Relaxed structures: amorphous SiO2/HfO2 with an oxide layer of 75% Th and 25% Ta

Each slab has the added oxide between SiO2 below and HfO2 above. Learned potentials melted, quenched and relaxed it. DFT then relaxed only its middle, for up to 12 steps.

A slab (Hf24O113Si24Ta2Th6), relaxed in r2SCAN:
169
Lattice="10.5 0 0 0 10.5 0 0 0 30" pbc="T T F"
O 2.996 5.014 5.13
O 5.366 3.873 5.531
O 5.246 6.572 5.471
Si 4.455 5.193 5.833
O 0.257 4.085 6.095
O 7.318 8.254 6.066
Si 1.819 4.564 6.198
O 7.016 1.911 6.27
O 10.146 8.079 6.42
Si 5.887 7.631 6.556
O 3.101 0.407 6.652
O 2.465 3.141 6.719
Si 5.922 2.995 6.791
O 4.772 8.794 6.809
O 1.563 6.036 6.861
Si 8.675 8.676 6.904
O 8.685 10.321 6.952
O 2.119 8.527 7.238
Si 8.118 1.306 7.304
Si 0.922 7.451 7.3
Si 3.167 1.871 7.399
O 9.255 2.443 7.415
Si 3.418 9.474 7.385
O 4.739 2.2 7.547
Si 10.026 3.853 7.548
O 4.248 5.209 7.491
O 6.521 4.073 7.882
O 9.201 5.213 7.949
O 6.17 6.789 7.929
O 8.483 7.932 8.329
Si 5.619 5.339 8.402
O 7.323 1.287 8.719
O 0.644 3.569 8.702
Si 9.276 6.598 8.848
O 0.328 7.123 8.794
O 2.486 1.594 8.855
O 3.622 9.763 8.987
Si 1.619 2.854 9.727
Si 2.777 0.172 9.969
O 5.318 5.332 9.959
O 5.4 2.359 10.063
Si 6.624 1.29 10.212
O 2.941 3.537 10.313
O 1.481 9.842 10.326
O 8.774 6.282 10.352
O 6.085 10.282 10.373
O 0.785 2.002 10.743
O 5.242 7.897 10.684
Si 4.13 2.571 11.021
O 3.453 1.042 11.11
Si 5.221 6.36 11.231
O 7.749 8.479 11.393
Si 6.211 9.024 11.366
O 7.34 1.625 11.612
Si 8.141 6.928 11.736
Si 0.835 9.381 11.783
O 0.675 7.819 11.939
O 10.15 0.01 11.977
O 6.642 6.23 12.033
Si 0.033 1.595 12.137
O 3.916 6.116 12.1
O 9.429 2.702 12.327
O 4.426 3.093 12.454
Si 7.921 2.453 12.938
O 5.688 9.333 12.855
O 1.992 9.717 12.907
O 8.858 6.672 13.134
O 7.229 3.851 13.2
O 1.098 1.695 13.348
Th 2.327 6.953 13.44
Si 1.675 0.305 14.128
O 1.628 4.829 14.185
Th 3.262 3.142 14.319
O 8.088 1.672 14.351
Si 5.42 9.073 14.447
O 3.031 0.955 14.609
Th 7.379 5.586 14.587
O 3.933 8.382 14.648
O 4.848 4.971 14.756
O 0.545 10.167 15.043
O 6.452 7.983 15.073
O 5.561 0.004 15.219
O 9.391 4.269 15.401
O 1.575 7.38 15.404
Th 10.032 8.336 16.107
O 4.629 2.516 16.167
Hf 0.772 4.65 16.167
O 8.326 6.787 16.334
Th 8.47 2.477 16.414
O 6.815 4.079 16.372
O 2.875 4.411 16.44
Ta 4.863 4.505 16.613
O 8.316 9.404 16.944
O 3.257 0.074 16.99
Ta 5.014 0.698 16.968
Th 3.19 8.394 17.014
O 0.332 2.936 17.198
O 5.405 6.314 17.178
Hf 6.955 8.016 17.213
O 0.362 6.141 17.366
O 5.381 9.274 17.465
O 1.046 8.946 17.618
O 6.672 1.711 17.716
O 4.699 4.182 18.573
O 3.766 7.315 18.94
O 4.578 1.084 18.963
O 9.353 4.234 19.078
O 9.521 7.937 19.119
O 9.96 0.708 19.188
Hf 0.535 2.785 19.328
O 6.911 7.284 19.256
Hf 0.158 5.999 19.376
Hf 5.33 6.006 19.389
Hf 5.732 2.674 19.515
Hf 0.505 9.401 19.482
O 1.416 4.524 19.577
O 2.419 9.648 19.898
O 1.917 1.728 20.149
O 6.595 4.603 20.167
O 1.293 7.426 20.285
O 7.46 2.256 20.416
O 7.401 9.74 20.507
Hf 3.519 0.764 20.69
Hf 8.266 7.998 20.676
Hf 8.658 0.712 20.757
Hf 8.396 4.121 20.801
Hf 3.211 7.909 20.796
O 9.334 6.023 21.079
O 4.721 2.375 21.192
O 9.861 2.597 21.176
O 4.565 6.339 21.184
O 9.864 9.475 21.249
O 4.444 9.486 21.296
O 3.306 0.803 22.888
O 8.557 0.803 22.877
O 3.307 4.281 22.886
O 8.558 4.28 22.878
O 3.32 7.791 22.883
O 8.571 7.791 22.873
O 0.587 0.793 23.084
O 5.835 0.793 23.083
O 0.587 4.287 23.084
O 5.836 4.287 23.083
O 0.598 7.79 23.074
O 5.846 7.791 23.071
Hf 4.719 2.54 23.374
Hf 9.971 2.539 23.367
Hf 4.731 6.039 23.365
Hf 9.983 6.038 23.36
Hf 4.73 9.541 23.367
Hf 9.983 9.54 23.359
Hf 2.061 0.791 24.475
Hf 7.314 0.792 24.466
Hf 2.062 4.286 24.474
Hf 7.314 4.286 24.467
Hf 2.069 7.789 24.468
Hf 7.32 7.79 24.459
O 8.607 2.541 24.846
O 3.365 6.039 24.838
O 8.615 6.038 24.829
O 3.365 9.542 24.839
O 8.616 9.543 24.828
O 0.913 2.539 24.897
O 3.357 2.542 24.855
O 6.166 2.541 24.895
O 0.924 6.043 24.891
O 6.175 6.044 24.887
O 0.923 9.537 24.89
O 6.176 9.538 24.889

A slab (Hf24O113Si24Ta2Th6), relaxed in r2SCAN:
169
Lattice="10.5 0 0 0 10.5 0 0 0 30" pbc="T T F"
O 10.183 8.895 5.341
O 0.717 1.18 5.564
O 9.416 6.224 5.612
O 10.373 3.712 5.69
O 7.665 4.291 5.962
Si 0.645 10.102 6.036
O 4.187 0.811 6.059
O 5.076 3.48 6.104
Si 9.2 7.764 6.107
O 2.51 2.918 6.241
O 7.568 8.087 6.161
O 2.205 9.547 6.192
Si 9.216 4.729 6.266
Si 0.905 2.618 6.367
O 4.89 8.663 6.514
Si 3.995 2.358 6.633
Si 6.223 4.49 6.71
O 5.842 6.102 6.671
Si 3.746 9.859 6.733
Si 6.169 7.696 6.97
O 10.27 10.38 7.37
O 9.73 7.758 7.642
O 9.373 4.705 7.896
O 0.59 2.769 7.987
O 6.368 3.982 8.238
O 4.166 2.169 8.253
Si 9.988 9.17 8.383
O 3.679 10.112 8.353
O 6.127 0.39 8.535
O 6.428 7.874 8.593
Si 10.389 3.931 8.909
Si 4.596 0.791 9.016
O 0.977 9.071 9.004
O 8.571 9.499 9.06
O 0.997 4.921 9.579
Si 7.212 10.178 9.608
Si 6.386 4.549 9.776
O 2.672 7.167 9.753
O 9.586 3.068 9.999
O 6.929 6.056 10.085
O 4.827 4.454 10.248
Si 6.222 7.533 10.173
Si 1.641 8.361 10.302
Si 1.754 6 10.511
O 7.613 0.836 10.645
O 4.338 0.942 10.57
O 6.615 9.045 10.629
O 7.25 3.681 10.826
O 0.745 7.181 11.087
O 5.03 7.261 11.286
O 2.069 9.538 11.302
Si 8.75 3.366 11.358
O 2.674 5.203 11.629
Si 4.151 4.471 11.706
Si 4.39 1.44 12.106
O 3.846 2.975 12.241
O 9.694 4.34 12.201
Si 7.434 0.966 12.252
O 1.108 1.407 12.436
O 5.919 1.428 12.549
O 8.536 2.159 12.491
Si 1.905 0.025 12.601
O 5.152 5.201 12.805
Si 5.487 6.87 12.824
O 7.005 7.505 12.899
O 3.458 0.453 12.987
O 7.717 10.104 13.045
Th 0.479 3.238 13.652
Si 7.69 8.685 13.821
O 1.215 9.614 13.757
O 4.649 7.277 14.12
O 0.744 5.58 14.216
O 9.308 8.459 14.159
O 7.961 5.577 14.596
Si 10.43 9.586 14.761
O 9.846 0.595 14.929
O 6.725 1.88 14.931
O 2.472 3.466 15.095
Th 2.771 5.857 15.216
O 6.935 8.675 15.231
O 9.71 3.45 15.448
Th 6.708 4.192 15.626
Th 9.704 6.276 15.702
O 0.354 8.877 16.15
O 3.097 7.724 16.16
O 4.767 5.379 16.516
Th 5.193 8.032 16.486
Ta 6.376 1.181 16.586
Hf 9.501 1.778 16.557
O 1.149 1.444 16.742
O 4.939 2.586 16.722
Hf 2.925 2.464 16.763
O 1.086 5.592 16.826
O 4.962 10.354 16.812
O 8.014 0.206 16.938
O 7.7 2.726 17.096
O 7.999 5.438 17.145
Th 1.182 9.971 18.119
O 2.755 3.771 18.216
O 5.781 6.776 18.442
O 3.094 1.136 18.527
O 9.908 3.767 18.538
O 3.22 8.967 18.541
O 9.787 1.095 18.557
O 9.671 8.988 18.594
O 6.302 1.226 18.742
Hf 4.596 5.124 18.741
O 9.858 6.276 18.725
O 6.379 9.167 18.68
Hf 1.134 5.125 18.842
O 2.872 6.257 18.766
O 6.468 4.234 18.895
Ta 8.341 4.888 18.956
Hf 8.131 10.22 19.03
Hf 4.674 10.3 19.075
O 1.175 8.719 20.117
Hf 9.998 2.325 20.175
Hf 2.826 2.354 20.183
Hf 6.341 2.587 20.222
O 4.494 3.548 20.171
Hf 2.934 7.669 20.196
Hf 6.308 7.678 20.186
Hf 9.891 7.698 20.183
O 1.194 3.564 20.274
O 8.241 3.478 20.385
O 8.018 6.156 20.455
O 8.1 8.723 20.504
O 1.149 1.026 20.577
O 8.173 0.986 20.637
O 4.668 6.226 20.629
O 1.099 6.256 20.627
O 4.657 8.841 20.567
O 4.603 1.063 20.682
O 2.877 2.137 22.288
O 6.376 2.134 22.288
O 9.883 2.139 22.29
O 2.876 7.386 22.287
O 6.38 7.383 22.284
O 9.887 7.389 22.287
O 2.874 4.859 22.485
O 6.376 4.857 22.481
O 9.877 4.859 22.481
O 2.878 10.11 22.488
O 6.377 10.107 22.482
O 9.879 10.109 22.487
Hf 1.128 0.725 22.774
Hf 4.626 0.723 22.773
Hf 8.127 0.721 22.773
Hf 1.126 5.976 22.771
Hf 4.624 5.971 22.767
Hf 8.126 5.971 22.769
Hf 2.873 3.386 23.873
Hf 6.374 3.385 23.873
Hf 9.877 3.388 23.874
Hf 2.877 8.635 23.873
Hf 6.377 8.633 23.871
Hf 9.88 8.637 23.875
O 1.127 2.095 24.246
O 4.625 2.09 24.246
O 8.123 2.09 24.245
O 1.127 7.343 24.247
O 4.628 7.338 24.24
O 8.128 7.34 24.24
O 1.123 4.537 24.3
O 4.625 4.531 24.294
O 8.125 4.532 24.296
O 1.129 9.785 24.303
O 4.629 9.78 24.298
O 8.125 9.781 24.299

A slab (Hf24O113Si24Ta2Th6), relaxed in r2SCAN:
169
Lattice="10.5 0 0 0 10.5 0 0 0 30" pbc="T T F"
O 1.71 0.561 5.404
O 2.025 3.406 5.531
O 8.828 3.955 5.842
O 2.77 6.049 5.794
O 9.518 6.581 5.783
O 4.935 7.755 5.907
O 2.35 8.626 5.911
O 10.242 9.147 5.877
Si 1.447 2 6.125
O 10.325 1.927 6.247
Si 1.227 9.735 6.247
O 7.623 1.511 6.352
Si 3.375 7.465 6.362
Si 2.111 4.739 6.507
O 7.717 8.217 6.458
Si 8.882 2.516 6.619
Si 9.522 5.212 6.626
Si 9.323 7.994 6.566
Si 6.15 8.318 6.878
O 0.576 4.932 7.006
O 5.924 9.937 6.97
Si 6.875 0.625 7.518
O 2.175 1.933 7.582
O 3.033 4.495 7.803
O 1.116 10.161 7.836
O 8.635 5.38 7.994
O 3.365 7.484 7.987
O 9.944 7.774 8.072
O 8.842 2.826 8.217
O 5.944 7.46 8.258
O 8.086 10.448 8.363
O 5.98 1.523 8.511
Si 1.67 0.915 8.734
Si 8.258 4.146 8.969
Si 4.543 7.228 9.077
O 6.67 3.954 9.192
Si 3.355 4.448 9.369
Si 5.756 2.687 9.589
O 4.23 3.125 9.621
Si 10.288 8.053 9.612
O 2.83 0.322 9.696
O 0.777 1.85 9.745
O 4.226 5.775 9.741
O 9.882 9.578 9.984
Si 8.426 10.266 9.983
O 1.328 7.897 10.15
O 4.639 8.343 10.222
O 2.033 4.189 10.282
O 8.966 4.292 10.381
O 9.419 7.03 10.533
O 8.519 1.246 10.674
Si 1.363 2.844 10.922
O 7.474 9.426 10.996
O 6.113 2.201 11.084
Si 2.751 0.409 11.321
Si 1.63 8.269 11.727
Si 7.479 1.748 11.802
O 2.439 1.935 11.752
Si 4.464 8.71 11.776
Si 9.298 4.019 11.922
O 1.597 9.899 11.882
O 4.137 10.314 11.909
O 0.232 3.301 11.97
Si 9.484 6.991 12.153
O 3.128 7.863 12.221
O 8.158 3.033 12.565
O 0.446 7.594 12.596
O 9.241 5.451 12.681
O 5.755 8.471 12.679
Si 7.274 9.199 12.706
O 7.101 0.59 12.847
O 8.357 7.902 12.837
O 1.427 5.486 14.215
O 7.417 9.4 14.414
O 0.75 0.307 14.581
O 3.78 1.023 14.838
O 5.666 3.086 14.94
Th 6.231 0.778 15.171
O 9.758 3.733 15.242
Ta 2.42 10.311 15.21
O 3.107 8.557 15.278
O 7.997 1.945 15.639
Th 7.495 4.274 15.636
Ta 0.727 4.985 15.713
O 6.595 6.793 15.729
O 1.623 3.071 15.97
Th 8.32 8.136 16.137
Th 10.225 1.649 16.19
O 9.663 6.19 16.164
Th 3.864 3.096 16.398
Th 4.549 7.382 16.543
O 5.812 9.317 16.816
O 9.192 10.159 16.824
O 2.009 0.248 16.932
O 5.34 4.883 16.934
O 2.248 5.423 16.941
O 5.337 1.478 17.131
O 8.055 3.868 17.672
O 7.98 8.426 18.365
O 3.673 9.008 18.443
O 0.19 1.099 18.645
O 0.348 3.784 18.58
Hf 5.367 10.405 18.55
O 3.716 3.785 18.691
O 3.995 6.44 18.671
O 0.382 9.009 18.732
O 7.318 0.679 18.823
O 7.28 6.017 18.826
O 0.289 6.273 18.829
O 3.654 1.04 18.878
Hf 9.114 10.091 18.949
Hf 1.981 5.037 18.985
Hf 5.517 5.043 18.972
Hf 9.138 4.976 18.964
Hf 1.997 10.236 19.015
O 5.709 8.779 19.986
O 5.771 3.427 20.11
Hf 0.276 2.405 20.217
Hf 7.401 7.574 20.192
Hf 3.902 7.752 20.237
Hf 7.314 2.08 20.29
Hf 3.793 2.408 20.281
O 8.909 3.462 20.277
Hf 0.344 7.664 20.275
O 2.017 3.526 20.476
O 2.149 8.807 20.51
O 2.158 6.275 20.637
O 9.071 8.773 20.567
O 1.932 1.006 20.68
O 5.516 0.998 20.695
O 9.103 0.962 20.7
O 9.06 6.215 20.7
O 5.517 6.271 20.716
O 0.303 2.144 22.357
O 3.809 2.141 22.363
O 7.309 2.148 22.368
O 0.308 7.391 22.353
O 3.817 7.389 22.358
O 7.324 7.396 22.362
O 0.31 10.117 22.547
O 3.816 10.114 22.55
O 0.313 4.862 22.554
O 3.814 4.862 22.558
O 7.313 4.868 22.565
O 7.314 10.118 22.557
Hf 2.062 0.729 22.836
Hf 5.564 0.732 22.848
Hf 9.062 0.736 22.842
Hf 2.063 5.975 22.84
Hf 5.564 5.98 22.847
Hf 9.066 5.983 22.844
Hf 0.309 3.392 23.946
Hf 0.314 8.644 23.936
Hf 3.815 8.643 23.941
Hf 7.319 8.646 23.946
Hf 3.81 3.391 23.95
Hf 7.311 3.398 23.954
O 2.054 2.095 24.311
O 5.557 2.098 24.324
O 9.062 2.103 24.32
O 2.063 7.347 24.306
O 5.569 7.348 24.317
O 9.073 7.352 24.319
O 2.061 4.538 24.374
O 5.558 4.541 24.378
O 9.063 4.546 24.375
O 2.065 9.789 24.361
O 5.564 9.789 24.37
O 9.067 9.796 24.368

A slab (Hf24O113Si24Ta2Th6), relaxed in r2SCAN:
169
Lattice="10.5 0 0 0 10.5 0 0 0 30" pbc="T T F"
O 8.546 9.016 5.278
O 9.991 1.163 5.475
O 8.214 6.169 5.507
O 1.482 3.083 5.903
O 9.409 3.753 5.92
Si 7.879 7.685 6.041
Si 9.007 10.452 6.029
O 6.736 4.058 6.103
O 7.59 0.715 6.246
O 2.165 5.665 6.186
O 6.249 7.796 6.196
Si 10.462 2.546 6.264
Si 8.198 4.75 6.35
O 4.088 3.887 6.524
O 3.49 7.952 6.49
Si 2.477 4.132 6.671
O 5.176 10.099 6.712
Si 4.969 8.501 6.934
Si 2.273 7.023 7.085
O 0.841 7.789 7.134
Si 5.566 3.624 7.152
Si 6.334 0.602 7.264
O 9.816 9.944 7.354
O 5.664 2.043 7.465
O 8.616 7.689 7.479
O 10.492 2.224 7.846
Si 10.016 8.405 7.855
O 8.33 4.993 7.967
O 2.137 4.033 8.256
O 4.992 8.235 8.523
O 6.987 0.029 8.629
O 5.89 4.426 8.551
O 2.608 6.528 8.61
Si 0.338 1.496 9.236
Si 7.31 4.896 9.231
O 1.196 0.105 9.287
Si 3.703 7.563 9.376
O 10.228 7.987 9.399
O 9.339 1.171 9.782
Si 2.459 3.678 9.81
Si 7.98 0.279 9.946
O 1.373 2.454 10.044
O 7.081 6.277 10.045
O 2.83 8.755 10.008
O 4.062 3.429 10.179
O 7.066 3.683 10.367
O 4.419 6.715 10.495
O 8.434 9.357 10.583
Si 1.811 9.842 10.596
O 1.894 4.774 10.88
Si 9.743 8.46 10.865
Si 5.487 3.66 11.047
O 7.155 1.003 11.095
Si 5.873 6.507 11.17
O 0.545 9.246 11.434
O 2.601 0.243 11.669
O 5.557 5.064 11.872
O 9.406 7.307 11.959
O 6.207 7.733 12.112
O 5.495 2.495 12.192
Si 1.484 4.13 12.312
O 10.421 3.64 12.354
Si 6.903 1.716 12.52
O 2.475 2.877 12.542
O 7.967 2.883 12.941
Ta 2.62 1.157 13.364
Si 9.234 3.748 13.431
O 1.646 5.205 13.488
Si 9.223 6.961 13.531
O 6.809 0.585 13.638
O 8.763 5.358 13.624
Th 6.067 8.957 13.958
O 0.999 0.744 14.083
O 3.981 0.138 14.213
O 0.119 7.195 14.383
O 8.243 7.923 14.38
O 5.581 7.058 14.889
O 2.932 7.738 14.863
O 2.935 2.359 15.03
O 9.567 3.306 14.956
Ta 1.823 6.369 15.001
O 3.198 5.087 15.756
Th 0.122 1.41 16.117
Th 7.682 4.769 16.079
Si 3.036 3.53 16.194
O 5.3 9.386 16.283
O 9.332 10.227 16.316
Th 4.1 0.759 16.596
O 9.184 6.116 16.582
Th 9.731 8.127 16.583
Th 4.511 7.272 16.692
O 1.402 6.69 16.831
O 7.124 2.906 16.936
O 1.801 10.314 16.873
O 4.329 2.98 16.97
O 1.645 3.127 16.992
O 6.485 6.318 17.183
O 5.569 0.984 18.57
O 0.349 1.315 18.619
O 2.977 8.207 18.664
O 0.377 8.274 18.666
O 8.223 8.307 18.658
O 2.943 1.174 18.779
O 0.375 4.714 18.822
O 8.103 4.652 18.778
O 2.885 4.803 18.816
O 5.637 8.153 18.827
O 8.068 1.09 18.908
O 5.64 4.647 18.92
Hf 6.828 2.886 18.986
Hf 1.531 6.421 19.015
Hf 1.588 10.013 18.95
Hf 1.556 3.052 19.096
Hf 6.76 6.339 19.207
Hf 6.832 9.908 19.176
Hf 4.234 1.144 20.33
Hf 9.479 1.245 20.312
Hf 4.208 4.641 20.328
Hf 9.459 4.703 20.304
Hf 4.175 8.18 20.345
Hf 9.488 8.247 20.312
O 0.092 10.009 20.431
O 5.325 2.807 20.475
O 0.073 6.515 20.474
O 0.095 2.951 20.559
O 5.29 6.432 20.627
O 5.373 9.933 20.605
O 2.811 2.947 20.742
O 8.064 2.96 20.732
O 2.758 6.523 20.734
O 2.797 9.915 20.706
O 8.089 6.489 20.759
O 8.048 9.857 20.799
O 3.941 1.191 22.431
O 9.193 1.194 22.44
O 3.94 4.695 22.433
O 9.19 4.697 22.44
O 3.942 8.194 22.431
O 9.193 8.193 22.439
O 1.414 1.199 22.631
O 6.666 1.201 22.631
O 1.412 4.698 22.628
O 6.665 4.7 22.631
O 1.415 8.197 22.63
O 6.666 8.2 22.633
Hf 2.528 2.949 22.916
Hf 7.78 2.949 22.923
Hf 2.529 6.448 22.916
Hf 7.78 6.449 22.925
Hf 2.53 9.948 22.916
Hf 7.781 9.949 22.924
Hf 5.192 1.197 24.016
Hf 10.445 1.198 24.023
Hf 5.193 4.698 24.017
Hf 10.445 4.698 24.022
Hf 5.193 8.198 24.018
Hf 10.445 8.197 24.022
O 1.091 2.949 24.444
O 3.898 2.946 24.386
O 6.339 2.948 24.444
O 9.149 2.949 24.396
O 1.093 6.447 24.442
O 3.9 6.449 24.388
O 6.34 6.448 24.445
O 9.15 6.45 24.398
O 1.092 9.949 24.443
O 3.9 9.946 24.389
O 9.151 9.945 24.397
O 6.339 9.95 24.444

A slab (Hf24O113Si24Ta2Th6), relaxed in r2SCAN:
169
Lattice="10.5 0 0 0 10.5 0 0 0 30" pbc="T T F"
O 1.194 2.421 5.264
O 9.444 0.815 5.623
O 1.853 4.984 5.647
O 3.773 2.955 5.689
O 1.628 7.661 5.742
O 5.391 8.342 5.898
O 7.312 9.922 5.923
O 5.031 0.62 6.038
Si 2.246 3.444 5.982
O 3.962 6.274 5.968
O 1.341 10.381 6.043
Si 0.433 1.247 6.086
O 9.752 8.802 6.212
Si 2.404 6.354 6.337
O 6.418 5.698 6.469
Si 0.856 8.887 6.48
Si 5.823 9.786 6.511
Si 8.786 10.09 6.475
Si 4.861 2.137 6.596
O 6.269 3.005 6.608
Si 5.295 6.881 6.612
Si 6.443 4.4 7.461
O 0.125 1.775 7.589
O 2.088 3.343 7.581
O 2.34 6.485 7.966
O 4.353 1.982 8.147
O 1.108 8.76 8.078
O 5.719 9.681 8.14
O 8.699 10.322 8.091
O 5.27 7.155 8.213
O 5.158 4.375 8.457
O 7.704 4.504 8.492
Si 0.986 2.712 8.569
Si 1.553 7.498 8.979
Si 5.941 8.342 9.069
O 0.121 3.906 9.216
O 8.641 2.084 9.278
Si 4.884 3.03 9.282
Si 8.758 0.519 9.51
O 7.383 7.825 9.647
Si 7.789 3.374 9.715
O 0.373 6.732 9.711
O 1.695 1.927 9.778
O 6.306 2.709 9.99
O 2.492 8.155 10.13
O 10.145 0.183 10.337
O 5.016 8.519 10.409
O 7.561 0 10.479
O 3.889 3.254 10.522
Si 2.47 2.596 11.009
O 8.412 4.009 11.034
Th 10.346 5.112 11.039
Si 7.546 7.34 11.204
Si 3.689 8.007 11.19
O 6.662 5.992 11.47
O 9.05 7.072 11.746
O 1.78 3.854 11.784
O 3.671 6.498 11.772
Si 10.378 0.104 11.91
O 2.932 1.366 11.906
Si 7.412 10.046 12.029
O 6.977 8.51 12.168
O 3.482 8.966 12.537
O 1.003 9.597 12.501
O 8.995 9.998 12.588
O 0.152 1.494 12.705
O 6.386 0.473 12.795
Si 6.631 5.318 12.937
Th 4.627 1.692 13.236
O 5.899 3.833 13.255
O 0.789 6.112 13.26
Th 2.868 5.358 13.452
Si 2.366 9.626 13.518
O 8.046 5.072 13.726
O 5.726 6.375 13.826
Th 9.963 7.866 13.897
O 8.529 2.124 14.061
Si 10.02 1.555 14.203
O 2.973 0.404 14.304
O 3.026 3.179 14.378
O 1.692 8.723 14.703
Hf 7.346 3.467 14.82
O 8.126 8.12 14.927
O 9.975 0.196 15.145
O 5.936 1.962 15.218
O 0.277 2.558 15.248
O 3.805 5.937 15.424
Si 5.386 6.201 15.405
Ta 2.282 2.416 16.003
O 6.268 4.938 16
O 5.809 7.533 16.239
O 10.272 7.98 16.343
O 8.177 3.161 16.68
Hf 1.137 9.374 16.715
O 1.368 0.903 16.835
O 3.922 2.025 16.763
O 7.558 0.526 16.869
Ta 5.707 1.139 16.916
Hf 9.54 1.457 16.918
O 4.73 10.07 16.852
Th 8.151 8.484 17.026
O 1.88 3.838 17.096
O 2.634 7.96 17.256
Hf 4.622 8.206 17.712
O 9.755 10.132 17.857
Th 6.993 4.538 18.216
O 8.319 6.314 18.38
O 5.881 2.315 18.498
O 10.27 2.523 18.54
O 5.395 6.209 18.457
O 6.309 9.091 18.542
O 0.46 5.842 18.744
O 1.251 9.237 18.822
Hf 1.595 3.967 19.097
Hf 1.868 7.327 19.103
O 3.726 7.93 19.616
O 2.981 2.653 19.654
O 2.832 5.492 19.698
O 8.634 8.359 19.937
O 8.417 4.216 20.027
Hf 9.496 6.075 20.047
Hf 10.189 9.704 20.009
O 8.448 0.575 20.124
Hf 4.777 2.413 20.262
Hf 4.65 6.237 20.287
Hf 6.953 9.495 20.326
Hf 9.451 2.376 20.362
O 5.543 4.271 20.572
O 0.383 4.107 20.738
O 0.51 7.674 20.685
O 5.744 0.685 20.764
O 0.428 0.909 20.785
O 6.029 7.709 20.852
O 4.476 2.51 22.405
O 9.726 2.511 22.404
O 4.475 6.012 22.404
O 9.725 6.013 22.402
O 4.475 9.51 22.403
O 9.725 9.513 22.402
O 1.754 2.504 22.6
O 7.003 2.505 22.601
O 1.753 6.002 22.599
O 7.004 6.003 22.602
O 1.753 9.504 22.599
O 7.003 9.504 22.599
Hf 0.64 0.754 22.888
Hf 5.89 0.753 22.887
Hf 0.641 4.254 22.888
Hf 5.891 4.255 22.889
Hf 0.641 7.754 22.886
Hf 5.891 7.754 22.888
Hf 3.226 2.503 23.99
Hf 8.477 2.504 23.989
Hf 3.226 6.003 23.989
Hf 8.477 6.004 23.988
Hf 3.227 9.502 23.988
Hf 8.476 9.504 23.988
O 2.081 0.753 24.414
O 4.522 0.755 24.36
O 7.331 0.754 24.412
O 9.772 0.759 24.361
O 2.08 4.252 24.414
O 4.521 4.258 24.361
O 7.331 4.254 24.416
O 9.772 4.259 24.358
O 2.081 7.752 24.412
O 4.522 7.758 24.361
O 7.332 7.754 24.413
O 9.772 7.759 24.359
